Relaxed point defects in Ba3Ho2O6 (I4/mmm)

Each is one defect in a periodic cell, named by the atoms that it adds and removes. Nearby atoms may have rearranged, and its site needn't be the most stable one. Unless it was free, the lattice is the bulk crystal's, which may come from another functional.

F in place of one O atom (Ba15FHo10O29, charge +1), loosely relaxed in r2SCAN:
55
Lattice="8.7069 -4.3534 0 -4.3534 -8.7069 0 -2.1767 -2.1767 -10.7203" pbc="T T T"
O -4.432 -10.858 -8.998
O 0.068 -10.908 -9.005
O 2.194 -8.659 -9.008
O -2.198 -4.402 -9.013
F 2.175 -13.054 -8.919
O 4.288 -10.916 -8.927
O 0 -6.529 -8.875
O 4.413 -6.489 -8.935
O -2.15 -8.736 -8.84
O 2.151 -4.319 -8.824
Ho -4.259 -8.717 -8.556
Ho 0.039 -8.719 -8.558
Ho 4.351 -8.701 -8.597
Ho -0.042 -4.341 -8.555
Ho -0.089 -13.046 -8.544
Ba -2.166 -10.884 -6.795
Ba 2.193 -10.847 -6.77
Ba 2.152 -6.577 -6.819
Ba 6.531 -6.568 -6.794
Ba -2.176 -6.472 -6.808
O -4.383 -8.785 -6.492
O 0.188 -8.774 -6.469
O 4.354 -8.693 -6.505
O -0.201 -4.299 -6.471
O 4.411 -4.252 -6.48
O -2.148 -10.912 -4.27
O 2.125 -6.462 -4.27
O 6.475 -6.54 -4.273
O 2.323 -10.857 -4.233
O -2.268 -6.557 -4.247
Ba -4.352 -8.686 -3.945
Ba 0.014 -8.701 -3.897
Ba 4.355 -8.719 -3.937
Ba -0.016 -4.357 -3.91
Ba 4.359 -4.361 -3.916
Ho -2.195 -6.536 -2.152
Ho 2.162 -6.51 -2.18
Ho 6.523 -6.528 -2.193
Ho 2.189 -2.184 -2.183
Ho 2.208 -10.88 -2.145
O 0.021 -10.868 -1.78
O -2.174 -8.721 -1.793
O 2.173 -8.689 -1.817
O -0.016 -6.539 -1.753
O 4.344 -6.519 -1.785
O -2.171 -4.351 -1.809
O 6.527 -4.356 -1.806
O 0.002 -2.183 -1.809
O 2.18 -4.347 -1.727
O 4.36 -10.883 -1.605
Ba 4.36 -8.631 -0.062
Ba -0.006 -0.075 -0.068
Ba 0.002 -8.707 -0.035
Ba 0.002 -4.357 -0.023
Ba 4.352 -4.342 -0.02

F in place of one O atom (Ba15FHo10O29, atomic moments summing to 0.5 μB), relaxed in r2SCAN:
55
Lattice="8.7069 -4.3534 0 -4.3534 -8.7069 0 -2.1767 -2.1767 -10.7203" pbc="T T T"
Ba -2.183 -10.895 -10.706
Ba 2.179 -10.87 -10.701
Ba 2.175 -6.564 -10.677
Ba -2.213 -6.528 -10.697
O -4.382 -10.922 -9.068
O 2.204 -13.066 -9.012
O -2.224 -8.693 -9.034
O 4.374 -6.488 -8.996
O -0.003 -10.869 -8.872
O -0.001 -6.521 -8.942
O -2.159 -4.37 -8.916
O 2.129 -8.705 -8.783
O 2.202 -4.366 -8.781
O 4.334 -10.913 -8.583
Ho 4.351 -8.694 -8.616
Ho 0.039 -13.051 -8.53
Ho -4.365 -8.766 -8.508
Ho -0.064 -8.688 -8.535
Ho 0.015 -4.356 -8.527
Ba 6.504 -6.589 -6.881
Ba -2.203 -10.876 -6.762
Ba 2.14 -10.851 -6.837
Ba 2.25 -6.571 -6.823
Ba -2.168 -6.48 -6.816
O -0.208 -8.658 -6.453
O 4.385 -8.421 -6.48
O -4.339 -9.064 -6.423
O 4.588 -4.443 -6.443
O -0.127 -4.276 -6.436
O 2.18 -10.536 -4.263
F 6.43 -6.782 -4.251
O -2.376 -6.509 -4.253
O -1.894 -11.058 -4.236
O 2.048 -6.461 -4.246
Ba -4.3 -8.701 -3.861
Ba 0.005 -8.722 -3.92
Ba 4.32 -8.739 -3.927
Ba 0.009 -4.422 -3.873
Ba 4.311 -4.381 -3.894
Ho 2.173 -10.852 -2.182
Ho -2.221 -6.554 -2.162
Ho 2.139 -6.539 -2.15
O 6.546 -4.363 -2.222
Ho 2.224 -2.229 -2.163
O 0.012 -2.207 -2.12
Ho 6.518 -6.555 -2.004
O -2.187 -8.756 -1.875
O 4.332 -6.513 -1.933
O -0.048 -6.548 -1.812
O -2.196 -4.387 -1.81
O 4.319 -10.911 -1.702
O 2.187 -8.686 -1.669
O 2.141 -4.381 -1.658
O 0.037 -10.93 -1.641
Ba -0.011 -0.031 -0.001

F in place of one O atom (Ba15FHo10O29, charge +1), relaxed in HSE06:
55
Lattice="8.7069 -4.3534 0 -4.3534 -8.7069 0 -2.1767 -2.1767 -10.7203" pbc="T T T"
Ba -2.181 -10.893 -10.705
Ba 2.151 -10.903 -10.691
Ba -2.174 -6.551 -10.689
Ba 2.152 -6.533 -10.694
O 2.186 -13.09 -8.965
O -4.368 -10.904 -9.007
O 4.361 -6.534 -9.048
O -2.195 -4.362 -9.002
O -2.186 -8.717 -8.95
O 2.163 -8.715 -8.92
O -0.005 -6.533 -8.926
O -0.007 -10.898 -8.847
O 4.333 -10.895 -8.777
O 2.171 -4.361 -8.798
Ho 0.007 -13.085 -8.528
Ho -4.355 -8.731 -8.52
Ho -0.014 -8.704 -8.515
Ho 4.339 -8.702 -8.544
Ho -0.017 -4.364 -8.536
Ba 6.522 -6.537 -6.922
Ba -2.225 -10.868 -6.813
Ba 2.141 -10.923 -6.824
Ba 2.197 -6.577 -6.796
Ba -2.137 -6.489 -6.799
O 4.349 -8.525 -6.466
O 4.549 -4.487 -6.451
O -0.166 -4.336 -6.452
O -4.383 -8.922 -6.436
O -0.033 -8.627 -6.431
O -2.036 -11.077 -4.253
F 6.464 -6.653 -4.288
O 2.26 -10.741 -4.248
O -2.377 -6.478 -4.241
O 2.148 -6.381 -4.228
Ba 4.267 -8.819 -3.932
Ba 0.004 -8.731 -3.873
Ba -4.306 -8.622 -3.88
Ba 0.094 -4.434 -3.903
Ba 4.252 -4.337 -3.92
Ho 2.162 -10.894 -2.162
Ho -2.199 -6.513 -2.162
Ho 2.177 -2.202 -2.175
Ho 6.513 -6.561 -2.149
Ho 2.181 -6.534 -2.143
O 6.529 -4.393 -1.963
O -2.182 -8.715 -1.894
O -0.024 -2.187 -1.939
O 2.166 -8.708 -1.768
O -0.016 -6.542 -1.84
O 4.366 -6.53 -1.788
O -0.002 -10.892 -1.726
O 4.332 -10.894 -1.727
O 2.156 -4.364 -1.694
O -2.186 -4.342 -1.704
Ba -4.348 -8.71 -0.017

F in place of one O atom (Ba15FHo10O29, atomic moments summing to 0.5 μB), loosely relaxed in HSE06:
55
Lattice="8.7069 -4.3534 0 -4.3534 -8.7069 0 -2.1767 -2.1767 -10.7203" pbc="T T T"
Ba -2.183 -10.892 -10.705
Ba 2.176 -10.874 -10.701
Ba 2.177 -6.565 -10.673
Ba -2.211 -6.526 -10.695
Ba -2.187 -2.201 -10.708
O -4.377 -10.921 -9.063
O 2.204 -13.065 -9.007
O -2.224 -8.689 -9.03
O 4.371 -6.488 -8.991
O -0.003 -10.872 -8.864
O 0.003 -6.521 -8.937
O -2.16 -4.368 -8.908
O 2.128 -8.705 -8.783
O 2.202 -4.366 -8.775
O 4.332 -10.911 -8.582
Ho 4.349 -8.692 -8.607
Ho 0.04 -13.055 -8.508
Ho -4.365 -8.766 -8.493
Ho -0.064 -8.689 -8.52
Ho 0.013 -4.356 -8.509
Ba 6.501 -6.59 -6.893
Ba -2.204 -10.871 -6.764
Ba 2.139 -10.849 -6.841
Ba 2.251 -6.577 -6.819
Ba -2.164 -6.479 -6.816
O 4.388 -8.425 -6.479
O -4.345 -9.06 -6.416
O -0.206 -8.658 -6.449
O 4.59 -4.45 -6.431
O -0.125 -4.277 -6.427
O 2.179 -10.545 -4.272
F 6.436 -6.785 -4.265
O -2.374 -6.509 -4.259
O 2.052 -6.47 -4.251
O -1.898 -11.049 -4.246
Ba 4.31 -8.752 -3.934
Ba -4.296 -8.696 -3.854
Ba 0.008 -8.723 -3.925
Ba 0.021 -4.432 -3.87
Ba 4.299 -4.369 -3.89
Ho 2.172 -10.847 -2.199
Ho -2.224 -6.554 -2.179
Ho 2.136 -6.537 -2.166
O 6.544 -4.362 -2.227
Ho 2.227 -2.229 -2.183
O 0.013 -2.204 -2.122
Ho 6.519 -6.554 -2.022
O -2.187 -8.756 -1.874
O 4.333 -6.517 -1.946
O -0.051 -6.547 -1.815
O -2.196 -4.385 -1.823
O 4.317 -10.911 -1.703
O 2.183 -8.683 -1.669
O 2.144 -4.38 -1.658
O 0.038 -10.929 -1.64

Sn in place of one Ho atom (Ba15Ho9O30Sn, charge +1), loosely relaxed in r2SCAN:
55
Lattice="8.7069 -4.3534 0 -4.3534 -8.7069 0 -2.1767 -2.1767 -10.7203" pbc="T T T"
Ba -2.176 -10.887 -10.705
Ba 2.178 -10.89 -10.68
Ba -2.171 -6.536 -10.68
Ba 2.178 -6.53 -10.682
Ba -2.17 -2.177 -10.687
O 2.182 -13.068 -8.951
O -4.359 -10.887 -8.958
O 0.007 -10.886 -8.954
O 4.354 -10.89 -8.965
O -2.171 -8.708 -8.958
O 2.175 -8.706 -8.979
O 4.363 -6.527 -8.98
O -2.171 -4.356 -8.98
O 2.18 -4.362 -8.951
O 0.002 -6.533 -8.946
Ho 4.357 -8.706 -8.575
Ho 0.005 -13.061 -8.546
Ho -4.348 -8.714 -8.548
Ho 0.002 -8.711 -8.538
Ho 0.003 -4.355 -8.546
Ba -2.176 -10.883 -6.798
Ba 2.184 -10.887 -6.794
Ba -2.17 -6.527 -6.793
Ba 2.184 -6.537 -6.791
Ba 6.532 -6.534 -6.786
O -4.346 -8.718 -6.46
O 4.361 -8.689 -6.482
O 4.374 -4.374 -6.458
O -0.022 -4.346 -6.458
O 0.015 -8.713 -6.448
O -2.164 -10.923 -4.225
O 2.214 -10.871 -4.224
O -2.226 -6.534 -4.224
O 2.163 -6.49 -4.224
O 6.532 -6.539 -4.203
Ba -4.334 -8.695 -3.907
Ba 0.004 -8.712 -3.887
Ba 4.347 -8.725 -3.916
Ba 0.015 -4.371 -3.906
Ba 4.343 -4.347 -3.905
Ho 2.193 -6.53 -2.151
Sn 6.535 -6.534 -2.207
Ho 2.184 -10.901 -2.149
Ho -2.177 -6.519 -2.149
Ho 2.167 -2.184 -2.15
O 4.491 -6.531 -1.887
O 6.538 -4.489 -1.896
O -2.177 -4.226 -1.892
O -0.128 -2.185 -1.889
O -0.006 -10.904 -1.804
O -2.192 -8.701 -1.811
O 2.2 -8.721 -1.807
O 0.013 -6.515 -1.803
O 4.357 -10.885 -1.729
O 2.182 -4.357 -1.73

Sn in place of one Ho atom (Ba15Ho9O30Sn, charge -1), loosely relaxed in r2SCAN:
55
Lattice="8.7069 -4.3534 0 -4.3534 -8.7069 0 -2.1767 -2.1767 -10.7203" pbc="T T T"
O 2.199 -13.043 -9.154
O -4.359 -10.905 -9.068
O 4.348 -6.484 -9.056
O 0.005 -6.498 -9.02
O -2.158 -4.369 -9.03
O -2.216 -8.687 -8.922
O 2.161 -8.701 -8.932
O 0.013 -10.874 -8.842
O 4.337 -10.897 -8.713
Ho 4.38 -8.67 -8.675
Ho -0.024 -8.675 -8.617
O 2.207 -4.342 -8.624
Ho 0.07 -13.069 -8.527
Ho -4.396 -8.756 -8.537
Ho -0.006 -4.335 -8.545
Ba -2.171 -10.84 -6.831
Ba 2.16 -10.807 -6.832
Ba 2.205 -6.597 -6.835
Ba -2.158 -6.489 -6.849
Ba 6.525 -6.582 -6.631
O -4.42 -9.002 -6.454
O -0.002 -8.603 -6.545
O 4.381 -8.478 -6.539
O 4.714 -4.469 -6.459
O -0.266 -4.313 -6.466
O -1.823 -10.934 -4.305
O 2.078 -10.556 -4.289
O -2.096 -6.617 -4.307
O 2.01 -6.593 -4.284
Ba -0.003 -8.683 -4.016
O 6.514 -6.611 -3.981
Ba -4.436 -8.836 -3.85
Ba 4.404 -8.599 -3.892
Ba 4.445 -4.442 -3.897
Ba -0.151 -4.338 -3.877
Ho 2.177 -10.805 -2.214
Ho -2.206 -6.606 -2.223
Ho 2.107 -6.522 -2.197
O 6.528 -4.301 -2.164
Ho 2.264 -2.227 -2.229
O 0.065 -2.215 -2.131
O 4.297 -6.519 -2.043
O -2.205 -4.424 -1.998
O 4.335 -10.896 -1.847
O -2.181 -8.774 -1.813
Sn 6.52 -6.536 -1.81
O -0.051 -6.542 -1.68
O 2.162 -4.374 -1.721
O 0.043 -10.901 -1.586
O 2.203 -8.661 -1.633
Ba -0.007 -8.71 -0.001
Ba 4.403 -8.676 -0.03
Ba 4.394 -4.398 -0.035
Ba -0.05 -4.313 -0.038
Ba -0.021 -0.045 -0.038

Sn in place of one Ho atom (Ba15Ho9O30Sn, atomic moments summing to 0.7 μB), loosely relaxed in r2SCAN:
55
Lattice="8.7069 -4.3534 0 -4.3534 -8.7069 0 -2.1767 -2.1767 -10.7203" pbc="T T T"
Ba -2.199 -6.519 -10.718
Ba 2.196 -6.549 -10.712
O 2.199 -13.053 -9.067
O -4.351 -10.9 -9.072
O -2.194 -8.7 -8.951
O 4.359 -6.504 -9.047
O -2.155 -4.372 -9.019
O 0.024 -10.886 -8.919
O 2.173 -8.701 -8.916
O 0 -6.517 -8.928
O 4.356 -10.899 -8.777
O 2.2 -4.361 -8.803
Ho -0.015 -8.701 -8.574
Ho 4.381 -8.681 -8.626
Ho 0.048 -13.07 -8.546
Ho -4.371 -8.753 -8.54
Ho 0.003 -4.334 -8.547
Ba -2.179 -10.87 -6.803
Ba 2.165 -10.851 -6.838
Ba 2.229 -6.563 -6.834
Ba -2.163 -6.503 -6.844
Ba 6.53 -6.554 -6.684
O -4.383 -8.947 -6.454
O -0.019 -8.73 -6.496
O 4.405 -8.523 -6.512
O 4.549 -4.458 -6.461
O -0.159 -4.241 -6.463
O -1.984 -10.96 -4.26
O 2.133 -10.711 -4.271
O -2.166 -6.571 -4.283
O 2.078 -6.56 -4.269
O 6.507 -6.594 -4.065
Ba 0.011 -8.711 -3.961
Ba -4.374 -8.771 -3.88
Ba 4.387 -8.655 -3.907
Ba 4.408 -4.391 -3.897
Ba -0.063 -4.344 -3.896
Ho 2.192 -10.851 -2.191
Ho -2.186 -6.564 -2.2
Ho 2.149 -6.528 -2.184
Ho 2.222 -2.215 -2.184
O 4.385 -6.518 -1.972
Sn 6.532 -6.537 -2
O 6.548 -4.389 -2.049
O -0.022 -2.201 -2.034
O -2.182 -4.332 -1.945
O 4.356 -10.89 -1.784
O -2.186 -8.741 -1.848
O 0.029 -10.912 -1.686
O 2.212 -8.69 -1.716
O -0.018 -6.53 -1.743
O 2.169 -4.373 -1.696
Ba 0.005 -8.716 -0.004
Ba 4.387 -8.695 -0.002
Ba -0.005 -0.027 -0.01

Sn in place of one Ho atom (Ba15Ho9O30Sn, charge +1), relaxed in HSE06:
55
Lattice="8.7069 -4.3534 0 -4.3534 -8.7069 0 -2.1767 -2.1767 -10.7203" pbc="T T T"
Ba -2.173 -10.888 -10.697
Ba 2.178 -10.889 -10.672
Ba -2.171 -6.536 -10.671
Ba 2.177 -6.529 -10.672
Ba -2.171 -2.176 -10.679
O -4.353 -10.888 -8.955
O 4.352 -10.891 -8.952
O 2.176 -8.706 -8.973
O 4.361 -6.527 -8.979
O -2.171 -4.357 -8.978
O 2.183 -13.069 -8.943
O 0.008 -10.887 -8.942
O -2.17 -8.706 -8.948
O 0.003 -6.534 -8.933
O 2.179 -4.362 -8.937
Ho 4.357 -8.705 -8.57
Ho 0.006 -13.063 -8.537
Ho -4.348 -8.714 -8.539
Ho 0.004 -8.711 -8.529
Ho 0.001 -4.355 -8.538
Ba -2.177 -10.885 -6.799
Ba 2.186 -10.89 -6.794
Ba -2.173 -6.525 -6.793
Ba 2.184 -6.536 -6.792
Ba 6.53 -6.533 -6.794
O -4.349 -8.723 -6.458
O 4.362 -8.681 -6.483
O 4.379 -4.382 -6.456
O -0.038 -4.342 -6.458
O 0.023 -8.713 -6.446
O -2.168 -10.925 -4.233
O 2.228 -10.875 -4.231
O -2.226 -6.534 -4.229
O 2.162 -6.487 -4.23
O 6.531 -6.543 -4.226
Ba -4.338 -8.698 -3.909
Ba 0.008 -8.712 -3.888
Ba 4.351 -8.724 -3.918
Ba 0.012 -4.364 -3.908
Ba 4.345 -4.351 -3.907
Ho 2.188 -10.897 -2.164
Ho -2.18 -6.522 -2.162
Ho 2.188 -6.526 -2.164
Sn 6.533 -6.534 -2.24
Ho 2.169 -2.186 -2.166
O 4.496 -6.527 -1.887
O 6.541 -4.496 -1.897
O -2.181 -4.217 -1.888
O -0.137 -2.187 -1.889
O -0.002 -10.904 -1.812
O -2.191 -8.703 -1.817
O 2.2 -8.716 -1.813
O 0.008 -6.514 -1.807
O 4.357 -10.884 -1.724
O 2.181 -4.355 -1.728

Sn in place of one Ho atom (Ba15Ho9O30Sn, atomic moments summing to 0.7 μB), relaxed in HSE06:
55
Lattice="8.7069 -4.3534 0 -4.3534 -8.7069 0 -2.1767 -2.1767 -10.7203" pbc="T T T"
Ba -2.171 -10.889 -10.719
Ba 2.204 -10.869 -10.714
Ba 2.203 -6.553 -10.706
Ba -2.199 -6.519 -10.712
O 2.201 -13.054 -9.065
O -4.347 -10.901 -9.07
O 4.361 -6.504 -9.046
O -2.156 -4.371 -9.016
O 0.021 -10.887 -8.91
O -2.192 -8.696 -8.945
O 2.171 -8.702 -8.914
O 0.006 -6.519 -8.923
O 4.352 -10.9 -8.777
O 2.2 -4.362 -8.797
Ho -0.014 -8.701 -8.559
Ho 4.379 -8.681 -8.624
Ho 0.049 -13.073 -8.54
Ho -4.37 -8.754 -8.535
Ho 0.002 -4.335 -8.54
Ba -2.178 -10.869 -6.807
Ba 2.164 -10.846 -6.835
Ba 2.23 -6.567 -6.83
Ba -2.165 -6.5 -6.845
Ba 6.529 -6.559 -6.689
O -4.385 -8.94 -6.453
O -0.018 -8.721 -6.487
O 4.407 -8.527 -6.514
O 4.558 -4.462 -6.461
O -0.155 -4.251 -6.461
O -1.986 -10.965 -4.265
O 2.138 -10.717 -4.27
O -2.176 -6.565 -4.286
O 2.074 -6.548 -4.265
O 6.512 -6.595 -4.082
Ba 0.011 -8.713 -3.957
Ba -4.38 -8.778 -3.875
Ba 4.395 -8.647 -3.911
Ba 4.415 -4.395 -3.902
Ba -0.074 -4.339 -3.895
Ho 2.191 -10.85 -2.197
Ho -2.189 -6.566 -2.21
Ho 2.147 -6.525 -2.189
Ho 2.224 -2.215 -2.196
O 6.546 -4.394 -2.05
O 4.389 -6.518 -1.972
Sn 6.533 -6.539 -2.032
O -0.024 -2.2 -2.031
O -2.184 -8.743 -1.857
O -2.185 -4.331 -1.936
O 4.353 -10.888 -1.79
O -0.021 -6.529 -1.751
O 0.031 -10.912 -1.687
O 2.209 -8.686 -1.724
O 2.171 -4.37 -1.698
Ba -0.005 -0.026 -0.005

Sn in place of one Ho atom (Ba15Ho9O30Sn, charge -1), relaxed in HSE06:
55
Lattice="8.7069 -4.3534 0 -4.3534 -8.7069 0 -2.1767 -2.1767 -10.7203" pbc="T T T"
O 2.201 -13.045 -9.145
O -4.355 -10.909 -9.063
O 4.349 -6.484 -9.053
O 0.012 -6.499 -9.017
O -2.16 -4.368 -9.024
O -2.215 -8.687 -8.92
O 2.159 -8.7 -8.927
O 0.009 -10.873 -8.843
O 4.336 -10.899 -8.718
Ho 4.376 -8.67 -8.664
Ho -0.026 -8.675 -8.604
O 2.207 -4.34 -8.621
Ho 0.072 -13.069 -8.518
Ho -4.396 -8.758 -8.529
Ho -0.008 -4.337 -8.532
Ba -2.163 -6.487 -6.854
Ba -2.173 -10.844 -6.831
Ba 2.165 -10.807 -6.836
Ba 2.205 -6.599 -6.842
Ba 6.516 -6.577 -6.637
O -0.007 -8.604 -6.539
O 4.393 -8.483 -6.533
O 4.711 -4.465 -6.455
O -0.267 -4.298 -6.46
O -4.428 -8.998 -6.449
O -1.83 -10.938 -4.307
O 2.095 -10.556 -4.292
O -2.116 -6.626 -4.312
O 2.008 -6.584 -4.29
Ba -0.003 -8.689 -4.017
O 6.51 -6.611 -3.991
Ba 4.413 -8.597 -3.884
Ba 4.458 -4.443 -3.891
Ba -0.164 -4.328 -3.866
Ba -4.445 -8.851 -3.838
Ho 2.18 -10.8 -2.223
Ho -2.207 -6.608 -2.234
Ho 2.107 -6.521 -2.211
O 6.527 -4.295 -2.159
Ho 2.271 -2.227 -2.238
O 0.075 -2.216 -2.125
O 4.298 -6.52 -2.049
O -2.206 -4.428 -1.992
O 4.337 -10.896 -1.845
O -2.181 -8.775 -1.819
Sn 6.526 -6.538 -1.841
O -0.052 -6.54 -1.693
O 2.168 -4.374 -1.728
O 0.05 -10.902 -1.589
O 2.2 -8.656 -1.639
Ba -0.011 -8.703 -0.01
Ba 4.394 -8.679 -0.028
Ba 4.399 -4.405 -0.038
Ba -0.041 -4.316 -0.038
Ba -0.022 -0.04 -0.034

Zr in place of one Ho atom (Ba15Ho9O30Zr, atomic moments summing to 0.4 μB), relaxed in r2SCAN:
55
Lattice="8.7069 -4.3534 0 -4.3534 -8.7069 0 -2.1767 -2.1767 -10.7203" pbc="T T T"
Ba 2.215 -10.857 -10.706
Ba 2.217 -6.561 -10.703
Ba 6.51 -6.567 -10.708
Ba -2.205 -6.512 -10.703
O -4.348 -10.914 -9.004
O 0.008 -10.868 -8.976
O -2.19 -8.715 -8.992
O 2.206 -4.359 -8.961
O 2.19 -13.067 -8.948
O 2.151 -8.703 -8.891
O 0.003 -6.534 -8.931
O 4.371 -6.501 -8.905
O -2.142 -4.365 -8.901
O 4.353 -10.919 -8.848
Ho 0.026 -13.037 -8.551
Ho -4.355 -8.753 -8.551
Ho 4.361 -8.705 -8.633
Ho 0.032 -4.364 -8.552
Ho -0.025 -8.702 -8.543
Ba -2.173 -10.888 -6.8
Ba 2.195 -10.859 -6.837
Ba 2.221 -6.554 -6.834
Ba 6.519 -6.568 -6.818
Ba -2.193 -6.512 -6.836
O -4.325 -8.833 -6.459
O 4.37 -8.643 -6.489
O 0.003 -4.314 -6.46
O 4.399 -4.332 -6.457
O -0.045 -8.737 -6.448
O 2.26 -10.838 -4.259
O -2.265 -6.549 -4.259
O 2.142 -6.467 -4.258
O -2.125 -10.975 -4.242
O 6.526 -6.553 -4.176
Ba -4.341 -8.704 -3.914
Ba 0.004 -8.712 -3.896
Ba 4.354 -8.731 -3.931
Ba 0.034 -4.369 -3.913
Ba 4.345 -4.347 -3.91
Ho 2.202 -10.882 -2.175
Ho -2.189 -6.537 -2.175
Ho 2.179 -6.524 -2.176
Zr 6.534 -6.54 -2.172
Ho 2.189 -2.2 -2.163
O 4.438 -6.527 -1.922
O 6.544 -4.439 -1.937
O -2.176 -4.28 -1.914
O -0.074 -2.191 -1.924
O 0.021 -10.901 -1.814
O -2.181 -8.723 -1.845
O 2.197 -8.7 -1.822
O -0.006 -6.523 -1.824
O 4.359 -10.889 -1.733
O 2.183 -4.362 -1.728
Ba 0.008 -8.714 -0.003

Zr in place of one Ho atom (Ba30Ho19O60Zr, charge +1), relaxed in r2SCAN:
110
Lattice="-6.5301 -2.1767 -10.7203 -4.3534 -13.0603 0 -13.0603 4.3534 0" pbc="T T T"
Ba -19.588 -10.886 -10.707
Ba -15.238 -10.882 -10.706
Ba -10.884 -10.879 -10.707
Ba -19.586 -6.528 -10.707
Ba -15.239 -6.53 -10.686
Ba -10.883 -6.531 -10.688
Ba -19.59 -2.178 -10.706
Ba -15.237 -2.177 -10.688
Ba -10.883 -2.176 -10.688
Ba -6.534 -2.178 -10.715
O -13.06 -6.53 -8.954
O -15.237 -4.352 -8.954
O -10.884 -4.354 -8.957
O -13.059 -2.177 -8.957
O -10.884 -13.07 -8.932
O -17.41 -10.884 -8.932
O -13.062 -10.883 -8.934
O -8.708 -10.882 -8.932
O -19.588 -8.706 -8.933
O -15.235 -8.703 -8.936
O -10.885 -8.702 -8.935
O -17.409 -6.529 -8.934
O -8.711 -6.53 -8.939
O -19.59 -4.352 -8.931
O -6.53 -4.35 -8.934
O -17.409 -2.179 -8.94
O -8.704 -2.179 -8.938
O -15.234 -0.006 -8.938
O -10.884 -0.006 -8.939
O -17.418 2.174 -8.933
Ho -13.061 -13.061 -8.547
Ho -21.765 -8.707 -8.549
Ho -17.413 -8.707 -8.536
Ho -13.06 -8.708 -8.536
Ho -8.708 -8.706 -8.538
Ho -17.416 -4.352 -8.536
Ho -13.06 -4.352 -8.548
Ho -8.707 -4.355 -8.546
Ho -17.412 -0.002 -8.547
Ho -13.059 0.001 -8.538
Ba -15.24 -10.882 -6.806
Ba -10.881 -10.889 -6.806
Ba -19.589 -6.528 -6.807
Ba -15.238 -6.53 -6.798
Ba -10.886 -6.535 -6.802
Ba -6.531 -6.525 -6.805
Ba -15.232 -2.179 -6.802
Ba -10.878 -2.176 -6.801
Ba -6.528 -2.175 -6.833
Ba -15.244 2.178 -6.807
O -8.719 -13.074 -6.458
O -13.061 -4.347 -6.456
O -8.706 -4.341 -6.456
O -17.425 0.008 -6.456
O -8.695 -0.016 -6.456
O -17.411 -8.711 -6.444
O -13.057 -8.695 -6.444
O -8.71 -8.704 -6.446
O -17.41 -4.351 -6.445
O -13.058 -0.011 -6.448
O -15.21 -10.912 -4.238
O -10.879 -10.909 -4.236
O -6.559 -10.909 -4.237
O -15.237 -6.528 -4.24
O -10.859 -6.501 -4.235
O -6.537 -6.505 -4.236
O -10.861 -2.172 -4.235
O -6.527 -2.177 -4.187
O -15.263 -2.149 -4.235
O -15.262 2.172 -4.237
Ba -8.669 -13.023 -3.908
Ba -17.416 -8.708 -3.886
Ba -13.058 -8.707 -3.885
Ba -8.708 -8.705 -3.888
Ba -17.415 -4.352 -3.885
Ba -8.745 -4.391 -3.906
Ba -4.317 -4.391 -3.908
Ba -13.059 -4.349 -3.89
Ba -13.06 -0.002 -3.888
Ba -8.744 0.038 -3.907
Ho -10.883 -10.905 -2.155
Ho -15.237 -6.528 -2.151
Ho -6.533 -6.508 -2.154
Ho -10.862 -2.174 -2.153
Zr -6.53 -2.176 -2.235
Ho -2.199 -2.178 -2.156
Ho -6.536 -10.881 -2.148
Ho -10.879 -6.53 -2.146
Ho -15.236 -2.171 -2.146
Ho -10.885 2.172 -2.149
O -15.233 -8.713 -1.771
O -10.877 -8.727 -1.808
O -6.539 -8.685 -1.808
O -17.422 -6.533 -1.77
O -13.054 -6.523 -1.77
O -4.365 -6.501 -1.759
O -15.242 -4.345 -1.769
O -10.856 -4.341 -1.758
O -6.532 -4.23 -1.841
O -13.04 -2.167 -1.808
O -8.585 -2.174 -1.845
O -4.476 -2.178 -1.841
O -6.529 -0.122 -1.841
O -2.206 -0.01 -1.759
O -8.697 2.148 -1.759
O -13.082 2.169 -1.81
O -8.719 -10.909 -1.748
O -8.697 -6.503 -1.747
O -15.263 0.012 -1.747
O -10.859 -0.01 -1.747

Zr in place of one Ho atom (Ba15Ho9O30Zr, charge +1), loosely relaxed in HSE06:
55
Lattice="8.7069 -4.3534 0 -4.3534 -8.7069 0 -2.1767 -2.1767 -10.7203" pbc="T T T"
Ba -2.176 -10.889 -10.703
Ba 2.177 -10.897 -10.688
Ba -2.169 -6.537 -10.684
Ba 2.174 -6.524 -10.685
Ba -2.167 -2.174 -10.691
O 4.352 -10.889 -8.955
O 2.178 -8.709 -8.974
O 4.364 -6.529 -8.962
O -2.172 -4.354 -8.959
O 2.181 -13.071 -8.935
O -4.355 -10.887 -8.941
O 0.008 -10.886 -8.943
O -2.17 -8.709 -8.949
O 0.002 -6.534 -8.937
O 2.18 -4.36 -8.941
Ho 4.355 -8.708 -8.557
Ho 0.003 -13.062 -8.539
Ho -4.346 -8.71 -8.543
Ho 0.006 -8.709 -8.531
Ho 0.004 -4.357 -8.54
Ba -2.185 -10.877 -6.806
Ba 2.18 -10.894 -6.802
Ba -2.167 -6.522 -6.803
Ba 2.191 -6.546 -6.804
Ba 6.532 -6.536 -6.828
O -4.345 -8.72 -6.459
O 4.358 -8.684 -6.471
O -0.029 -4.352 -6.456
O 4.38 -4.373 -6.455
O 0.019 -8.712 -6.445
O -2.172 -10.932 -4.239
O 2.233 -10.881 -4.236
O -2.234 -6.529 -4.236
O 2.162 -6.476 -4.239
O 6.536 -6.538 -4.186
Ba 4.313 -8.766 -3.916
Ba -4.304 -8.658 -3.915
Ba 0.008 -8.712 -3.882
Ba 0.055 -4.396 -3.912
Ba 4.304 -4.318 -3.909
Ho 2.182 -10.904 -2.163
Ho -2.176 -6.514 -2.163
Ho 2.197 -6.531 -2.168
Zr 6.534 -6.535 -2.25
Ho 2.162 -2.18 -2.166
O 4.477 -6.528 -1.863
O 6.54 -4.478 -1.863
O -2.178 -4.236 -1.861
O -0.117 -2.183 -1.857
O -0.004 -10.9 -1.816
O -2.188 -8.701 -1.816
O 2.194 -8.717 -1.814
O 0.01 -6.516 -1.808
O 4.357 -10.886 -1.742
O 2.181 -4.356 -1.747
